Relaxed point defects in Nb5Ge3B (I4/mcm)

Each is one defect in a periodic cell, named by the atoms that it adds and removes. Nearby atoms may have rearranged, and its site needn't be the most stable one. Unless it was free, the lattice is the bulk crystal's, which may come from another functional.

One interstitial O atom (B8Ge24Nb40O), relaxed in r2SCAN with the lattice free:
73
Lattice="-6.6447 6.6565 0.4347 -5.8559 -0.0045 -12.5014 -11.7407 -13.3502 -24.9918" pbc="T T T"
Nb -18.659 -10.921 -35.4
B -21.097 -7.764 -34.057
Nb -16.995 -10.953 -33.088
Nb -19.222 -8.743 -32.726
Ge -15.513 -12.501 -31.399
Nb -14.649 -10.024 -31.188
Nb -17.976 -6.694 -31.021
Ge -17.117 -9.131 -30.88
Nb -20.013 -5.405 -29.174
Nb -15.741 -7.58 -29.144
Ge -14.838 -9.935 -28.031
Ge -18.173 -6.793 -27.823
B -18.163 -4.355 -27.821
Nb -13.928 -7.561 -26.888
Nb -12.989 -11.298 -26.676
Nb -16.337 -5.412 -26.492
Ge -12.521 -9.142 -25.166
Ge -15.898 -7.555 -24.961
Nb -11.714 -6.675 -24.91
Nb -15.04 -10.01 -24.8
Nb -18.356 -6.667 -24.59
Ge -14.194 -5.799 -24.617
Ge -17.457 -4.242 -24.399
Nb -13.767 -7.999 -23.142
O -14.764 -3.014 -23.054
Nb -12.899 -4.12 -22.931
Nb -16.892 -2.155 -22.865
Nb -16.165 -5.899 -22.618
Ge -11.892 -6.571 -21.894
B -11.877 -9.04 -21.809
B -15.145 -0.894 -21.51
Ge -15.403 -3.617 -21
Nb -11.031 -4.217 -20.688
Nb -10.05 -7.987 -20.448
Nb -14.307 -5.926 -20.436
Nb -13.405 -2.019 -20.194
Ge -9.665 -5.807 -18.953
Nb -8.794 -3.349 -18.754
Ge -12.965 -4.23 -18.727
Ge -11.258 -2.475 -18.383
Ge -14.584 -0.892 -18.142
Nb -10.836 -4.649 -16.901
Nb -9.878 -0.885 -16.664
Nb -14.167 1.277 -16.671
Nb -13.198 -2.47 -16.424
Ge -8.974 -3.275 -15.559
B -8.982 -5.696 -15.539
Ge -12.286 -0.075 -15.363
B -12.287 2.297 -15.311
Nb -8.086 -0.895 -14.424
Nb -11.411 -2.453 -14.252
Nb -7.123 -4.646 -14.179
Nb -10.447 1.297 -13.967
Ge -6.67 -2.424 -12.721
Nb -9.156 -3.304 -12.571
Ge -10.064 -0.852 -12.486
Ge -8.307 0.895 -12.16
Ge -11.648 2.445 -11.9
Nb -7.866 -1.216 -10.664
Nb -11.208 4.617 -10.424
Nb -10.24 0.874 -10.184
B -6.074 -2.309 -9.281
Ge -6.037 0.065 -9.268
Ge -9.367 3.246 -9.062
Nb -4.198 -1.306 -7.92
Nb -8.455 0.936 -7.887
Ge -7.112 2.475 -6.161
Nb -6.257 -0.002 -6.027
Ge -8.695 5.755 -5.665
Nb -4.962 2.05 -4.392
Nb -7.334 4.194 -3.918
B -3.114 1.006 -3.04
Nb -5.528 4.193 -1.704
